Relaxed structures from a DFT study of F at the coincidence interface of Mo(110) with N-terminated TiN(111)

They can include metastable forms and reference structures, such as a clean host or a free molecule. Learned potentials proposed many of the starting structures, and made any amorphous part.

A slab (FMo82N52Ti39), relaxed in r2SCAN with the first 40 atoms held:
174
Lattice="7.2762 2.5725 0 -1.819 12.8626 0 0 0 32.88" pbc="T T F"
Ti 1.447 0.794 12.41
Ti 2.827 3.326 12.444
Ti 5.783 3.336 12.438
Ti 1.125 11.125 12.406
Ti 4.052 11.103 12.439
Ti 2.544 13.684 12.387
Ti 5.472 13.695 12.376
Ti -0.108 3.313 12.483
Ti 4.223 5.902 12.506
Ti -0.28 8.522 12.495
Ti 5.615 8.504 12.55
Ti 1.272 5.947 12.568
Ti 2.655 8.497 12.605
N 1.364 2.379 13.618
N 4.292 2.438 13.577
N 1.12 12.862 13.637
N 5.439 15.36 13.578
N 2.763 4.922 13.72
N 5.657 4.893 13.733
N -0.326 10.363 13.742
N 4.077 12.933 13.737
N -0.099 4.889 13.768
N 4.308 7.502 13.803
N 2.532 10.395 13.789
N 5.403 10.395 13.829
N 1.118 7.726 13.937
Mo 1.327 3.854 15.044
Mo 4.039 3.883 15.068
Mo 5.771 6.43 15.09
Mo 2.882 6.502 15.072
Mo 1.113 11.383 15.127
Mo 5.624 13.909 15.115
Mo 2.06 1.147 15.241
Mo 6.667 3.719 15.226
Mo -0.511 8.806 15.199
Mo 3.935 11.397 15.161
Mo 2.918 13.994 15.183
Mo 0.17 6.25 15.302
Mo 4.79 8.903 15.285
Mo 2.164 9.014 15.379
N 1.363 2.517 6.519
N 4.303 2.508 6.507
N 5.698 5.094 6.538
N -0.303 10.194 6.533
N 1.09 12.778 6.503
N 4.032 12.771 6.515
N 5.425 15.36 6.5
N -0.176 5.085 6.577
N 2.76 5.092 6.558
N 1.231 7.635 6.587
N 4.165 7.645 6.587
N 2.636 10.193 6.555
N 5.572 10.198 6.574
Ti -0.105 1.63 7.283
Ti 2.834 1.625 7.273
Ti 1.299 4.21 7.331
Ti 4.235 4.208 7.304
Ti 1.163 9.346 7.35
Ti -0.384 11.911 7.28
Ti 2.557 11.912 7.297
Ti 5.498 11.915 7.321
Ti 3.952 14.485 7.273
Ti -0.235 6.782 7.384
Ti 2.702 6.784 7.378
Ti 5.639 6.787 7.36
Ti 4.104 9.35 7.372
N 1.432 0.797 8.807
N 2.82 3.378 8.849
N 5.766 3.375 8.823
N 1.159 11.055 8.845
N 2.554 13.647 8.806
N 5.497 13.635 8.82
N -0.118 3.372 8.877
N 1.287 5.934 8.917
N 4.218 5.938 8.901
N -0.246 8.485 8.899
N 2.691 8.492 8.92
N 5.625 8.498 8.921
N 4.093 11.053 8.874
Ti 1.372 2.464 9.946
Ti 5.439 15.339 9.949
Ti 4.321 2.475 9.951
Ti 5.705 5.049 9.969
Ti 2.761 5.056 10.002
Ti -0.303 10.202 9.984
Ti 2.642 10.196 10.017
Ti 5.59 10.205 10.05
Ti 1.105 12.769 9.954
Ti 4.034 12.773 9.965
Ti -0.167 5.067 10.06
Ti 1.248 7.634 10.094
Ti 4.177 7.643 10.089
N -0.066 1.634 11.197
N 2.874 1.64 11.173
N 4.273 4.204 11.227
N -0.345 11.935 11.176
N 2.589 11.936 11.207
N 5.526 11.936 11.243
N 3.993 14.505 11.169
N 1.329 4.203 11.272
N -0.211 6.778 11.333
N 2.729 6.773 11.337
N 5.67 6.77 11.3
N 1.194 9.359 11.295
N 4.12 9.354 11.329
Mo 2.983 2.505 17.341
Mo 5.731 2.489 17.345
Mo 0.26 2.508 17.379
Mo 2.1 5.072 17.389
Mo 4.81 5.09 17.378
Mo -0.625 12.756 17.376
Mo 2.092 12.763 17.411
Mo 4.813 12.764 17.419
Mo -0.646 5.046 17.465
Mo 1.179 7.623 17.492
Mo 3.91 7.619 17.481
Mo 0.253 10.211 17.456
Mo 2.996 10.229 17.514
Mo 5.718 10.219 17.491
Mo 2.085 1.205 19.631
Mo 1.196 3.766 19.628
Mo 3.925 3.764 19.627
Mo 6.642 3.771 19.624
Mo 2.978 14.068 19.644
Mo 0.273 6.339 19.675
Mo 3.009 6.334 19.659
Mo 5.742 6.329 19.653
Mo -0.658 8.919 19.668
Mo 2.075 8.928 19.692
Mo 4.813 8.912 19.687
Mo -1.578 11.501 19.657
Mo 1.142 11.504 19.668
Mo 3.882 11.509 19.679
Mo 0.264 2.47 21.878
Mo 2.982 2.495 21.858
Mo 5.714 2.48 21.902
Mo -0.636 5.05 21.868
Mo 2.094 5.044 21.864
Mo 4.819 5.045 21.872
Mo 1.181 7.629 21.874
Mo 3.908 7.629 21.876
Mo 0.265 10.23 21.906
Mo 2.986 10.216 21.891
Mo 5.722 10.221 21.887
Mo -0.652 12.785 21.902
Mo 2.084 12.806 21.903
Mo 4.812 12.784 21.871
Mo 2.112 1.186 24.141
Mo 1.149 3.764 24.09
Mo 3.91 3.751 24.129
Mo 6.621 3.756 24.15
Mo 0.269 6.34 24.108
Mo 2.989 6.336 24.102
Mo 5.71 6.343 24.117
Mo -0.62 8.899 24.076
Mo 2.089 8.92 24.138
Mo 4.818 8.913 24.101
Mo 3.893 11.509 24.138
Mo 2.997 14.07 24.074
Mo -1.571 11.517 24.166
Mo 1.156 11.482 24.174
Mo 4.882 12.647 26.146
Mo 0.297 2.508 26.21
Mo 2.842 2.619 26.211
Mo 2.131 5.036 26.25
Mo -0.621 5.076 26.221
Mo 4.791 5.124 26.197
Mo 1.149 7.657 26.233
Mo 3.078 10.098 26.219
Mo 5.716 10.21 26.234
Mo -0.603 12.848 26.152
Mo 3.911 7.628 26.262
Mo 0.253 10.158 26.295
F 0.302 11.718 27.703

A slab (FMo83N52Ti39), relaxed in r2SCAN with the first 40 atoms held:
175
Lattice="7.2762 2.5725 0 -1.819 12.8626 0 0 0 32.88" pbc="T T F"
Ti 1.447 0.794 12.41
Ti 2.827 3.326 12.444
Ti 5.783 3.336 12.438
Ti 1.125 11.125 12.406
Ti 4.052 11.103 12.439
Ti 2.544 13.684 12.387
Ti 5.472 13.695 12.376
Ti -0.108 3.313 12.483
Ti 4.223 5.902 12.506
Ti -0.28 8.522 12.495
Ti 5.615 8.504 12.55
Ti 1.272 5.947 12.568
Ti 2.655 8.497 12.605
N 1.364 2.379 13.618
N 4.292 2.438 13.577
N 1.12 12.862 13.637
N 5.439 15.36 13.578
N 2.763 4.922 13.72
N 5.657 4.893 13.733
N -0.326 10.363 13.742
N 4.077 12.933 13.737
N -0.099 4.889 13.768
N 4.308 7.502 13.803
N 2.532 10.395 13.789
N 5.403 10.395 13.829
N 1.118 7.726 13.937
Mo 1.327 3.854 15.044
Mo 4.039 3.883 15.068
Mo 5.771 6.43 15.09
Mo 2.882 6.502 15.072
Mo 1.113 11.383 15.127
Mo 5.624 13.909 15.115
Mo 2.06 1.147 15.241
Mo 6.667 3.719 15.226
Mo -0.511 8.806 15.199
Mo 3.935 11.397 15.161
Mo 2.918 13.994 15.183
Mo 0.17 6.25 15.302
Mo 4.79 8.903 15.285
Mo 2.164 9.014 15.379
N 1.363 2.516 6.519
N 4.303 2.508 6.507
N 5.698 5.094 6.538
N -0.303 10.194 6.533
N 1.09 12.778 6.503
N 4.032 12.771 6.515
N 5.425 15.36 6.5
N -0.176 5.085 6.577
N 2.76 5.092 6.558
N 1.231 7.635 6.588
N 4.165 7.645 6.587
N 2.636 10.193 6.555
N 5.572 10.198 6.574
Ti -0.105 1.63 7.283
Ti 2.834 1.625 7.273
Ti 1.299 4.21 7.331
Ti 4.235 4.208 7.304
Ti -0.384 11.911 7.28
Ti 2.557 11.912 7.297
Ti 5.499 11.915 7.321
Ti 3.953 14.485 7.273
Ti -0.235 6.781 7.385
Ti 2.702 6.784 7.379
Ti 5.639 6.787 7.36
Ti 1.163 9.346 7.35
Ti 4.104 9.349 7.372
N 1.431 0.797 8.807
N 2.82 3.378 8.849
N 5.766 3.375 8.823
N 1.158 11.055 8.845
N 2.554 13.647 8.806
N 5.497 13.635 8.82
N -0.118 3.372 8.877
N 1.287 5.933 8.917
N 4.218 5.938 8.901
N -0.246 8.485 8.899
N 2.691 8.492 8.92
N 5.625 8.498 8.921
N 4.093 11.053 8.874
Ti 1.373 2.464 9.946
Ti 5.44 15.339 9.949
Ti 4.322 2.474 9.951
Ti 5.706 5.048 9.968
Ti 2.761 5.055 10.002
Ti -0.302 10.201 9.984
Ti 2.643 10.196 10.018
Ti 1.106 12.768 9.954
Ti 4.035 12.773 9.964
Ti -0.167 5.066 10.06
Ti 1.249 7.634 10.095
Ti 4.177 7.643 10.088
Ti 5.591 10.204 10.05
N -0.066 1.634 11.197
N 2.874 1.64 11.173
N 4.273 4.204 11.227
N -0.345 11.934 11.176
N 2.589 11.936 11.207
N 5.526 11.936 11.243
N 3.994 14.505 11.169
N 1.329 4.203 11.272
N -0.211 6.778 11.333
N 2.729 6.773 11.337
N 5.67 6.769 11.3
N 1.194 9.359 11.295
N 4.12 9.353 11.33
Mo 2.982 2.509 17.341
Mo 5.73 2.49 17.342
Mo 0.26 2.512 17.376
Mo 2.101 5.075 17.386
Mo 4.809 5.092 17.38
Mo -0.623 12.754 17.377
Mo 2.091 12.761 17.407
Mo 4.813 12.761 17.419
Mo -0.646 5.048 17.471
Mo 1.179 7.623 17.497
Mo 3.911 7.62 17.48
Mo 0.25 10.207 17.451
Mo 2.996 10.229 17.518
Mo 5.719 10.215 17.489
Mo 2.083 1.207 19.621
Mo 1.197 3.766 19.642
Mo 3.924 3.772 19.624
Mo 6.643 3.776 19.616
Mo 2.975 14.07 19.641
Mo 0.275 6.337 19.676
Mo 3.007 6.335 19.667
Mo 5.74 6.336 19.652
Mo -0.659 8.919 19.675
Mo 2.074 8.925 19.692
Mo 4.814 8.914 19.699
Mo -1.578 11.5 19.652
Mo 1.149 11.503 19.67
Mo 3.884 11.503 19.672
Mo 0.276 2.481 21.875
Mo 2.993 2.492 21.877
Mo 5.711 2.487 21.882
Mo 4.825 5.049 21.876
Mo -0.629 5.052 21.886
Mo 2.097 5.055 21.869
Mo 1.179 7.633 21.895
Mo 3.911 7.632 21.884
Mo 0.266 10.224 21.899
Mo 2.988 10.213 21.898
Mo 5.723 10.214 21.89
Mo -0.658 12.79 21.878
Mo 2.072 12.795 21.884
Mo 4.802 12.791 21.881
Mo 2.114 1.188 24.133
Mo 1.187 3.759 24.134
Mo 3.918 3.782 24.107
Mo 6.653 3.768 24.131
Mo 0.277 6.342 24.126
Mo 3.003 6.342 24.124
Mo 5.733 6.351 24.119
Mo -0.654 8.921 24.114
Mo 2.082 8.924 24.142
Mo 4.82 8.919 24.12
Mo -1.561 11.486 24.1
Mo 1.157 11.511 24.136
Mo 3.86 11.516 24.13
Mo 2.984 14.07 24.128
Mo 5.762 2.512 26.193
Mo -0.629 5.05 26.248
Mo 2.132 5.052 26.234
Mo 4.852 5.065 26.239
Mo 1.147 7.624 26.242
Mo 3.888 7.648 26.247
Mo 0.188 10.215 26.216
Mo 3.012 10.151 26.219
Mo 5.697 10.206 26.232
Mo 4.84 12.796 26.2
Mo 0.258 2.53 26.253
Mo 3.065 2.579 26.284
Mo -0.644 12.68 26.285
F 1.715 1.452 27.623

A slab (FMo83N52Ti39), relaxed in r2SCAN with the first 40 atoms held:
175
Lattice="7.2762 2.5725 0 -1.819 12.8626 0 0 0 32.88" pbc="T T F"
Ti 1.447 0.794 12.41
Ti 2.827 3.326 12.444
Ti 5.783 3.336 12.438
Ti 1.125 11.125 12.406
Ti 4.052 11.103 12.439
Ti 2.544 13.684 12.387
Ti 5.472 13.695 12.376
Ti -0.108 3.313 12.483
Ti 4.223 5.902 12.506
Ti -0.28 8.522 12.495
Ti 5.615 8.504 12.55
Ti 1.272 5.947 12.568
Ti 2.655 8.497 12.605
N 1.364 2.379 13.618
N 4.292 2.438 13.577
N 1.12 12.862 13.637
N 5.439 15.36 13.578
N 2.763 4.922 13.72
N 5.657 4.893 13.733
N -0.326 10.363 13.742
N 4.077 12.933 13.737
N -0.099 4.889 13.768
N 4.308 7.502 13.803
N 2.532 10.395 13.789
N 5.403 10.395 13.829
N 1.118 7.726 13.937
Mo 1.327 3.854 15.044
Mo 4.039 3.883 15.068
Mo 5.771 6.43 15.09
Mo 2.882 6.502 15.072
Mo 1.113 11.383 15.127
Mo 5.624 13.909 15.115
Mo 2.06 1.147 15.241
Mo 6.667 3.719 15.226
Mo -0.511 8.806 15.199
Mo 3.935 11.397 15.161
Mo 2.918 13.994 15.183
Mo 0.17 6.25 15.302
Mo 4.79 8.903 15.285
Mo 2.164 9.014 15.379
N 1.363 2.516 6.519
N 4.303 2.508 6.506
N 5.698 5.094 6.538
N -0.303 10.194 6.532
N 1.09 12.778 6.503
N 4.032 12.771 6.515
N 5.425 15.36 6.5
N -0.176 5.085 6.577
N 2.76 5.092 6.558
N 1.231 7.635 6.587
N 4.165 7.645 6.587
N 2.636 10.193 6.555
N 5.572 10.198 6.574
Ti -0.105 1.63 7.282
Ti 2.834 1.625 7.273
Ti 1.299 4.21 7.33
Ti 4.235 4.208 7.303
Ti 1.163 9.346 7.35
Ti -0.384 11.911 7.28
Ti 2.557 11.912 7.297
Ti 5.498 11.915 7.321
Ti 3.952 14.485 7.273
Ti -0.235 6.782 7.384
Ti 2.702 6.784 7.378
Ti 5.639 6.787 7.359
Ti 4.104 9.349 7.372
N 1.432 0.797 8.807
N 2.82 3.378 8.849
N 5.766 3.375 8.822
N 1.159 11.055 8.845
N 2.554 13.647 8.806
N 5.497 13.635 8.82
N -0.118 3.372 8.877
N 1.287 5.933 8.917
N 4.218 5.938 8.901
N -0.246 8.485 8.898
N 2.691 8.492 8.92
N 5.625 8.498 8.921
N 4.093 11.053 8.873
Ti 1.372 2.464 9.946
Ti 5.439 15.339 9.949
Ti 4.321 2.475 9.951
Ti 5.705 5.049 9.968
Ti 2.76 5.055 10.002
Ti -0.304 10.201 9.984
Ti 2.642 10.196 10.017
Ti 5.59 10.205 10.049
Ti 1.105 12.769 9.954
Ti 4.034 12.773 9.965
Ti -0.167 5.067 10.06
Ti 1.248 7.635 10.094
Ti 4.177 7.643 10.088
N -0.066 1.634 11.196
N 2.874 1.64 11.173
N 4.273 4.204 11.227
N -0.345 11.935 11.176
N 2.589 11.936 11.207
N 5.526 11.935 11.243
N 3.993 14.505 11.169
N 1.329 4.203 11.272
N -0.211 6.778 11.333
N 2.728 6.773 11.337
N 5.67 6.769 11.3
N 1.194 9.359 11.294
N 4.12 9.353 11.329
Mo 2.981 2.507 17.336
Mo 5.728 2.488 17.341
Mo 0.258 2.512 17.375
Mo 2.098 5.075 17.389
Mo 4.807 5.091 17.382
Mo -0.624 12.755 17.372
Mo 2.094 12.762 17.407
Mo 4.814 12.761 17.416
Mo -0.646 5.048 17.468
Mo 1.177 7.623 17.495
Mo 3.911 7.618 17.485
Mo 0.254 10.206 17.453
Mo 2.999 10.229 17.518
Mo 5.719 10.214 17.491
Mo 2.081 1.205 19.625
Mo 1.199 3.77 19.636
Mo 3.922 3.774 19.624
Mo 6.639 3.777 19.614
Mo -1.581 11.498 19.649
Mo 2.976 14.069 19.642
Mo 0.271 6.34 19.686
Mo 3.008 6.34 19.664
Mo 5.74 6.338 19.66
Mo -0.661 8.915 19.678
Mo 2.08 8.918 19.695
Mo 4.813 8.912 19.699
Mo 1.145 11.496 19.662
Mo 3.881 11.498 19.678
Mo 0.261 2.483 21.865
Mo 2.983 2.486 21.87
Mo 5.711 2.486 21.879
Mo 2.092 5.049 21.883
Mo -0.637 5.053 21.893
Mo 4.813 5.055 21.861
Mo 1.181 7.624 21.889
Mo 3.907 7.629 21.904
Mo 0.264 10.211 21.879
Mo 2.996 10.203 21.902
Mo 5.721 10.216 21.912
Mo -0.661 12.789 21.857
Mo 2.084 12.804 21.876
Mo 4.81 12.788 21.881
Mo 1.15 11.49 24.038
Mo 2.091 1.176 24.104
Mo 1.202 3.778 24.107
Mo 3.933 3.763 24.112
Mo 6.637 3.789 24.061
Mo 0.281 6.349 24.142
Mo 3.022 6.342 24.134
Mo 5.754 6.342 24.141
Mo -0.65 8.912 24.105
Mo -1.585 11.505 24.103
Mo 2.975 14.066 24.141
Mo 2.08 8.915 24.183
Mo 4.823 8.913 24.171
Mo 3.855 11.504 24.16
Mo 0.403 2.466 26.236
Mo 3.114 2.573 26.18
Mo 2.164 5.075 26.249
Mo 4.84 5.107 26.24
Mo 1.112 7.618 26.244
Mo 2.828 10.245 26.223
Mo 0.193 10.273 26.223
Mo 4.746 12.773 26.152
Mo -0.541 4.992 26.265
Mo 4.005 7.571 26.32
Mo 5.746 10.196 26.269
Mo 0.697 12.765 26.387
Mo 5.442 15.407 26.389
F 4.155 9.366 27.685

A slab (FMo83N52Ti39), relaxed in r2SCAN with the first 40 atoms held:
175
Lattice="7.2762 2.5725 0 -1.819 12.8626 0 0 0 32.88" pbc="T T F"
Ti 1.447 0.794 12.41
Ti 2.827 3.326 12.444
Ti 5.783 3.336 12.438
Ti 1.125 11.125 12.406
Ti 4.052 11.103 12.439
Ti 2.544 13.684 12.387
Ti 5.472 13.695 12.376
Ti -0.108 3.313 12.483
Ti 4.223 5.902 12.506
Ti -0.28 8.522 12.495
Ti 5.615 8.504 12.55
Ti 1.272 5.947 12.568
Ti 2.655 8.497 12.605
N 1.364 2.379 13.618
N 4.292 2.438 13.577
N 1.12 12.862 13.637
N 5.439 15.36 13.578
N 2.763 4.922 13.72
N 5.657 4.893 13.733
N -0.326 10.363 13.742
N 4.077 12.933 13.737
N -0.099 4.889 13.768
N 4.308 7.502 13.803
N 2.532 10.395 13.789
N 5.403 10.395 13.829
N 1.118 7.726 13.937
Mo 1.327 3.854 15.044
Mo 4.039 3.883 15.068
Mo 5.771 6.43 15.09
Mo 2.882 6.502 15.072
Mo 1.113 11.383 15.127
Mo 5.624 13.909 15.115
Mo 2.06 1.147 15.241
Mo 6.667 3.719 15.226
Mo -0.511 8.806 15.199
Mo 3.935 11.397 15.161
Mo 2.918 13.994 15.183
Mo 0.17 6.25 15.302
Mo 4.79 8.903 15.285
Mo 2.164 9.014 15.379
F 2.688 6.819 3.888
Ti 2.69 6.789 5.652
N 2.752 5.055 6.404
N 1.204 7.635 6.45
N 4.175 7.639 6.443
N 1.359 2.536 6.54
N 4.303 2.525 6.517
N 5.694 5.099 6.545
N 1.1 12.777 6.515
N 4.038 12.765 6.53
N 5.435 15.367 6.516
N -0.198 5.071 6.586
N -0.288 10.169 6.55
N 2.645 10.178 6.561
N 5.571 10.163 6.6
Ti -0.099 1.64 7.3
Ti 2.834 1.633 7.279
Ti 4.198 4.249 7.273
Ti 1.315 4.265 7.312
Ti 5.568 6.785 7.343
Ti 1.192 9.287 7.327
Ti -0.373 11.894 7.283
Ti 2.564 11.905 7.308
Ti 5.505 11.886 7.332
Ti 3.955 14.49 7.275
Ti -0.183 6.769 7.366
Ti 4.087 9.278 7.351
N 1.436 0.802 8.812
N 2.819 3.403 8.827
N 5.777 3.368 8.832
N 5.504 13.632 8.824
N 2.557 13.651 8.807
N -0.118 3.362 8.892
N 4.264 5.908 8.945
N -0.231 8.466 8.877
N 5.594 8.476 8.902
N 1.161 11.062 8.851
N 4.095 11.057 8.882
N 1.234 5.904 8.963
N 2.684 8.54 8.97
Ti 2.754 5.085 9.93
Ti 5.446 15.333 9.949
Ti 1.373 2.474 9.951
Ti 4.327 2.476 9.953
Ti 5.714 5.03 9.963
Ti 1.259 7.617 10.022
Ti 4.143 7.625 10.015
Ti -0.293 10.199 9.988
Ti 2.64 10.209 10.017
Ti 1.105 12.775 9.953
Ti 4.043 12.773 9.964
Ti -0.185 5.047 10.062
Ti 5.581 10.196 10.054
N -0.061 1.632 11.204
N 2.876 1.646 11.173
N 4.267 4.202 11.228
N -0.342 11.933 11.177
N 2.59 11.941 11.214
N 5.529 11.931 11.239
N 3.995 14.507 11.17
N 1.331 4.204 11.269
N -0.211 6.778 11.327
N 2.724 6.769 11.322
N 5.657 6.771 11.308
N 4.124 9.345 11.328
N 1.192 9.35 11.293
Mo 2.982 2.505 17.338
Mo 5.728 2.488 17.34
Mo 0.259 2.51 17.376
Mo 2.1 5.072 17.388
Mo 4.808 5.089 17.383
Mo -0.624 12.755 17.373
Mo 2.094 12.761 17.407
Mo 4.814 12.76 17.416
Mo -0.645 5.046 17.469
Mo 1.176 7.621 17.494
Mo 3.909 7.617 17.485
Mo 0.253 10.206 17.453
Mo 2.999 10.227 17.518
Mo 5.719 10.214 17.492
Mo 2.083 1.203 19.626
Mo 1.2 3.768 19.638
Mo 3.922 3.771 19.625
Mo 6.641 3.773 19.618
Mo 2.977 14.067 19.645
Mo 0.274 6.334 19.682
Mo 3.008 6.337 19.664
Mo 5.739 6.333 19.656
Mo -0.66 8.913 19.677
Mo 2.078 8.918 19.694
Mo 4.816 8.908 19.697
Mo -1.58 11.498 19.651
Mo 1.144 11.496 19.662
Mo 3.882 11.499 19.678
Mo 0.26 2.48 21.862
Mo 2.982 2.484 21.877
Mo 5.709 2.478 21.882
Mo 2.092 5.042 21.887
Mo -0.638 5.051 21.89
Mo 4.813 5.051 21.865
Mo 1.18 7.624 21.895
Mo 3.909 7.624 21.897
Mo 0.266 10.214 21.882
Mo 2.994 10.204 21.888
Mo 5.723 10.212 21.902
Mo -0.653 12.783 21.865
Mo 2.085 12.8 21.882
Mo 4.814 12.787 21.886
Mo 2.103 1.18 24.104
Mo 1.191 3.772 24.11
Mo 3.937 3.757 24.126
Mo 6.639 3.785 24.051
Mo 0.269 6.34 24.138
Mo 3.003 6.34 24.139
Mo 5.744 6.34 24.148
Mo -0.662 8.911 24.115
Mo 4.808 8.91 24.143
Mo -1.579 11.518 24.12
Mo 1.158 11.48 24.061
Mo 3.865 11.505 24.133
Mo 2.991 14.063 24.146
Mo 2.065 8.915 24.155
Mo 0.356 2.429 26.23
Mo 3.066 2.568 26.188
Mo 4.876 5.045 26.211
Mo 2.113 5.057 26.235
Mo 0.167 10.249 26.235
Mo 2.928 10.209 26.214
Mo 5.694 10.194 26.235
Mo 4.74 12.678 26.199
Mo -0.633 5.042 26.26
Mo 1.169 7.635 26.257
Mo 3.907 7.624 26.257
Mo 0.595 12.749 26.401
Mo 5.361 15.371 26.405

A slab (Mo83N52Ti39), relaxed in r2SCAN with the first 40 atoms held:
174
Lattice="7.2762 2.5725 0 -1.819 12.8626 0 0 0 32.88" pbc="T T F"
Ti 1.447 0.794 12.41
Ti 2.827 3.326 12.444
Ti 5.783 3.336 12.438
Ti 1.125 11.125 12.406
Ti 4.052 11.103 12.439
Ti 2.544 13.684 12.387
Ti 5.472 13.695 12.376
Ti -0.108 3.313 12.483
Ti 4.223 5.902 12.506
Ti -0.28 8.522 12.495
Ti 5.615 8.504 12.55
Ti 1.272 5.947 12.568
Ti 2.655 8.497 12.605
N 1.364 2.379 13.618
N 4.292 2.438 13.577
N 1.12 12.862 13.637
N 5.439 15.36 13.578
N 2.763 4.922 13.72
N 5.657 4.893 13.733
N -0.326 10.363 13.742
N 4.077 12.933 13.737
N -0.099 4.889 13.768
N 4.308 7.502 13.803
N 2.532 10.395 13.789
N 5.403 10.395 13.829
N 1.118 7.726 13.937
Mo 1.327 3.854 15.044
Mo 4.039 3.883 15.068
Mo 5.771 6.43 15.09
Mo 2.882 6.502 15.072
Mo 1.113 11.383 15.127
Mo 5.624 13.909 15.115
Mo 2.06 1.147 15.241
Mo 6.667 3.719 15.226
Mo -0.511 8.806 15.199
Mo 3.935 11.397 15.161
Mo 2.918 13.994 15.183
Mo 0.17 6.25 15.302
Mo 4.79 8.903 15.285
Mo 2.164 9.014 15.379
Ti 2.691 6.787 5.782
N 2.75 5.076 6.413
N 4.308 2.536 6.52
N 1.36 2.551 6.543
N 5.697 5.097 6.55
N 1.216 7.619 6.457
N 4.157 7.631 6.453
N 1.102 12.784 6.514
N 4.046 12.765 6.529
N 5.44 15.367 6.516
N -0.21 5.062 6.594
N -0.275 10.166 6.552
N 2.646 10.179 6.565
N 5.57 10.153 6.604
Ti -0.093 1.633 7.32
Ti 2.837 1.635 7.293
Ti 4.218 4.233 7.308
Ti -0.369 11.899 7.297
Ti 2.566 11.915 7.322
Ti 5.507 11.891 7.346
Ti 3.963 14.489 7.29
Ti 1.296 4.252 7.352
Ti -0.209 6.756 7.404
Ti 5.58 6.766 7.384
Ti 1.19 9.309 7.36
Ti 4.08 9.302 7.391
N 1.436 0.803 8.802
N 2.819 3.405 8.821
N 5.774 3.371 8.819
N 1.161 11.06 8.839
N 5.503 13.631 8.814
N 2.556 13.651 8.798
N -0.119 3.365 8.876
N 4.267 5.908 8.941
N -0.229 8.467 8.87
N 5.599 8.479 8.893
N 4.096 11.055 8.869
N 1.233 5.905 8.96
N 2.686 8.544 8.964
Ti 2.755 5.092 9.947
Ti 1.375 2.478 9.965
Ti 4.325 2.481 9.962
Ti 5.716 5.038 9.984
Ti 1.264 7.619 10.035
Ti 4.147 7.628 10.036
Ti -0.296 10.199 9.997
Ti 2.641 10.209 10.032
Ti 1.104 12.777 9.959
Ti 4.042 12.775 9.971
Ti 5.444 15.338 9.957
Ti -0.182 5.055 10.083
Ti 5.585 10.197 10.068
N -0.06 1.631 11.205
N 2.876 1.644 11.174
N 4.267 4.202 11.229
N -0.343 11.933 11.177
N 2.59 11.942 11.214
N 5.529 11.933 11.241
N 3.995 14.506 11.17
N 1.333 4.204 11.271
N -0.21 6.781 11.33
N 2.725 6.771 11.324
N 5.658 6.772 11.309
N 4.123 9.347 11.33
N 1.192 9.352 11.294
Mo 2.981 2.507 17.338
Mo 5.728 2.489 17.34
Mo 0.258 2.512 17.376
Mo 2.099 5.074 17.388
Mo 4.807 5.091 17.383
Mo -0.624 12.756 17.373
Mo 2.094 12.763 17.407
Mo 4.814 12.763 17.417
Mo -0.646 5.048 17.469
Mo 1.176 7.623 17.494
Mo 3.908 7.619 17.485
Mo 0.253 10.208 17.453
Mo 2.999 10.23 17.519
Mo 5.719 10.216 17.493
Mo 2.082 1.207 19.627
Mo 1.199 3.772 19.638
Mo 3.921 3.775 19.625
Mo 6.641 3.777 19.619
Mo 2.976 14.071 19.646
Mo 0.274 6.338 19.683
Mo 3.007 6.341 19.665
Mo 5.739 6.337 19.656
Mo -0.661 8.916 19.678
Mo 2.077 8.921 19.695
Mo 4.815 8.912 19.697
Mo -1.58 11.502 19.652
Mo 1.144 11.5 19.662
Mo 3.881 11.503 19.679
Mo 0.259 2.485 21.862
Mo 2.982 2.489 21.877
Mo 5.708 2.483 21.883
Mo 2.091 5.047 21.888
Mo -0.639 5.056 21.891
Mo 4.812 5.056 21.866
Mo 1.18 7.63 21.896
Mo 3.908 7.629 21.898
Mo 0.265 10.219 21.883
Mo 2.993 10.209 21.889
Mo 5.722 10.217 21.903
Mo -0.654 12.788 21.865
Mo 2.084 12.805 21.882
Mo 4.813 12.792 21.887
Mo 2.103 1.187 24.104
Mo 1.19 3.778 24.111
Mo 3.936 3.764 24.127
Mo 6.639 3.791 24.051
Mo 0.267 6.346 24.14
Mo 3.002 6.347 24.14
Mo 5.743 6.346 24.15
Mo -0.663 8.917 24.116
Mo 4.807 8.916 24.144
Mo -1.58 11.525 24.121
Mo 1.157 11.486 24.062
Mo 3.864 11.512 24.134
Mo 2.99 14.07 24.147
Mo 2.064 8.921 24.156
Mo 0.355 2.436 26.231
Mo 3.064 2.574 26.189
Mo 2.111 5.064 26.235
Mo 4.875 5.052 26.212
Mo 2.927 10.217 26.215
Mo 5.693 10.201 26.236
Mo 0.166 10.255 26.236
Mo 4.739 12.685 26.2
Mo -0.635 5.05 26.261
Mo 1.168 7.643 26.259
Mo 3.906 7.632 26.258
Mo 0.592 12.756 26.402
Mo 5.357 15.378 26.406
